Relaxed surfaces of Ir9O (C2/m)

Miller indices refer to the conventional cell with roughly a = 4.7 Å, b = 8.1 Å, c = 15.7 Å, beta = 92.8°. A slab's termination, or an adsorbate's site, needn't be the most stable one. Unless it was free, the lattice is the bulk crystal's, which may come from another functional.

A (001) slab with CO added as an adsorbate (CIr54O7), relaxed in r2SCAN with the first 30 atoms held:
62
Lattice="0.0199 8.2557 0 -7.1497 4.1278 0 0 0 27.3465" pbc="T T F"
O -0.691 1.201 5.618
O -3.068 5.329 5.618
O -5.445 9.457 5.618
Ir -2.279 3.958 6.912
Ir -4.641 5.338 6.937
Ir -7.06 6.694 6.937
Ir -2.286 6.694 6.937
Ir -4.655 8.086 6.912
Ir -7.017 9.466 6.937
Ir -2.244 9.466 6.937
Ir -4.663 10.822 6.937
Ir -7.032 12.214 6.912
Ir -1.494 2.594 9.122
Ir -3.875 3.938 9.12
Ir -6.234 5.329 9.12
Ir -1.461 5.329 9.12
Ir -3.87 6.722 9.122
Ir -6.252 8.066 9.12
Ir -1.479 8.066 9.12
Ir -3.837 9.457 9.12
Ir -6.247 10.85 9.122
Ir -3.075 2.575 11.293
Ir -5.456 3.952 11.293
Ir -0.683 3.952 11.293
Ir -5.452 6.703 11.293
Ir -0.679 6.703 11.293
Ir -3.059 8.08 11.293
Ir -0.696 1.209 11.362
Ir -3.073 5.337 11.362
Ir -5.449 9.465 11.362
Ir -2.271 3.945 13.492
Ir -4.64 8.059 13.491
Ir -7.039 9.457 13.545
Ir -4.645 10.836 13.545
Ir -7.024 12.2 13.483
Ir -4.659 5.32 13.558
Ir -7.04 6.712 13.552
Ir -2.262 6.7 13.558
Ir -2.27 9.458 13.552
Ir -1.478 2.567 15.711
Ir -6.236 5.345 15.722
Ir -3.851 6.687 15.717
Ir -6.259 8.093 15.713
Ir -1.492 8.076 15.722
Ir -3.857 9.476 15.713
Ir -6.235 10.828 15.714
Ir -3.857 3.975 15.775
Ir -1.502 5.331 15.775
Ir -0.69 1.197 17.935
Ir -3.06 2.533 17.9
Ir -5.507 3.942 17.888
Ir -0.655 3.917 17.9
Ir -0.645 6.741 17.889
Ir -5.472 6.764 17.895
Ir -3.103 8.128 17.895
Ir -5.469 9.498 17.919
Ir -3.151 5.471 18.303
O -2.189 3.802 19.172
O -4.701 8.165 19.223
O -7.043 12.232 19.252
C -3.421 5.926 20.066
O -3.551 6.141 21.179

A (001) slab with CO added as an adsorbate (CIr54O7), relaxed in r2SCAN with the first 30 atoms held:
62
Lattice="0.0199 8.2557 0 -7.1497 4.1278 0 0 0 27.3465" pbc="T T F"
O -0.691 1.201 5.618
O -3.068 5.329 5.618
O -5.445 9.457 5.618
Ir -2.279 3.958 6.912
Ir -4.641 5.338 6.937
Ir -7.06 6.694 6.937
Ir -2.286 6.694 6.937
Ir -4.655 8.086 6.912
Ir -7.017 9.466 6.937
Ir -2.244 9.466 6.937
Ir -4.663 10.822 6.937
Ir -7.032 12.214 6.912
Ir -1.494 2.594 9.122
Ir -3.875 3.938 9.12
Ir -6.234 5.329 9.12
Ir -1.461 5.329 9.12
Ir -3.87 6.722 9.122
Ir -6.252 8.066 9.12
Ir -1.479 8.066 9.12
Ir -3.837 9.457 9.12
Ir -6.247 10.85 9.122
Ir -3.075 2.575 11.293
Ir -5.456 3.952 11.293
Ir -0.683 3.952 11.293
Ir -5.452 6.703 11.293
Ir -0.679 6.703 11.293
Ir -3.059 8.08 11.293
Ir -0.696 1.209 11.362
Ir -3.073 5.337 11.362
Ir -5.449 9.465 11.362
Ir -2.271 3.943 13.487
Ir -7.031 6.705 13.524
Ir -4.642 8.076 13.49
Ir -7.022 12.19 13.489
Ir -4.658 5.325 13.558
Ir -2.268 6.707 13.557
Ir -7.037 9.453 13.558
Ir -2.269 9.456 13.556
Ir -4.643 10.835 13.561
Ir -1.465 2.573 15.716
Ir -3.881 3.949 15.739
Ir -6.257 5.346 15.717
Ir -1.465 5.339 15.722
Ir -3.859 6.686 15.719
Ir -6.253 8.07 15.721
Ir -1.488 8.09 15.723
Ir -3.841 9.476 15.737
Ir -6.222 10.806 15.734
Ir -0.717 1.208 17.924
Ir -5.507 3.992 17.937
Ir -0.693 3.957 17.893
Ir -3.042 5.352 17.942
Ir -5.436 6.694 17.894
Ir -0.699 6.734 17.917
Ir -3.078 8.037 17.913
Ir -3.073 2.579 18.002
Ir -5.49 9.476 18.045
O -2.215 4.022 19.236
O -4.655 7.986 19.229
O -7.103 12.245 19.239
C -4.55 10.706 19.428
O -4.597 10.818 20.593

A (001) slab with CO added as an adsorbate (CIr54O7), relaxed in r2SCAN with the first 30 atoms held:
62
Lattice="0.0199 8.2557 0 -7.1497 4.1278 0 0 0 27.3465" pbc="T T F"
O -0.691 1.201 5.618
O -3.068 5.329 5.618
O -5.445 9.457 5.618
Ir -2.279 3.958 6.912
Ir -4.641 5.338 6.937
Ir -7.06 6.694 6.937
Ir -2.286 6.694 6.937
Ir -4.655 8.086 6.912
Ir -7.017 9.466 6.937
Ir -2.244 9.466 6.937
Ir -4.663 10.822 6.937
Ir -7.032 12.214 6.912
Ir -1.494 2.594 9.122
Ir -3.875 3.938 9.12
Ir -6.234 5.329 9.12
Ir -1.461 5.329 9.12
Ir -3.87 6.722 9.122
Ir -6.252 8.066 9.12
Ir -1.479 8.066 9.12
Ir -3.837 9.457 9.12
Ir -6.247 10.85 9.122
Ir -3.075 2.575 11.293
Ir -5.456 3.952 11.293
Ir -0.683 3.952 11.293
Ir -5.452 6.703 11.293
Ir -0.679 6.703 11.293
Ir -3.059 8.08 11.293
Ir -0.696 1.209 11.362
Ir -3.073 5.337 11.362
Ir -5.449 9.465 11.362
Ir -2.27 3.943 13.49
Ir -4.654 5.33 13.55
Ir -7.043 6.715 13.549
Ir -2.273 6.701 13.55
Ir -4.648 8.073 13.495
Ir -7.04 9.45 13.547
Ir -2.271 9.462 13.549
Ir -4.638 10.832 13.547
Ir -7.026 12.204 13.526
Ir -1.48 2.571 15.741
Ir -3.869 3.953 15.742
Ir -6.254 5.325 15.712
Ir -1.476 5.331 15.742
Ir -3.849 6.685 15.725
Ir -6.26 8.081 15.725
Ir -1.465 8.082 15.712
Ir -3.846 9.471 15.725
Ir -6.237 10.832 15.712
Ir -0.688 1.195 17.949
Ir -3.126 2.49 17.937
Ir -5.48 3.949 17.919
Ir -0.584 3.954 17.937
Ir -5.43 6.739 17.859
Ir -0.664 6.721 17.919
Ir -3.102 8.08 17.859
Ir -5.427 9.426 17.872
Ir -3.121 5.42 17.957
O -2.273 3.947 19.077
O -7.029 12.208 19.234
O -4.377 7.602 21.291
C -3.812 6.62 21.552
O -3.248 5.641 21.815
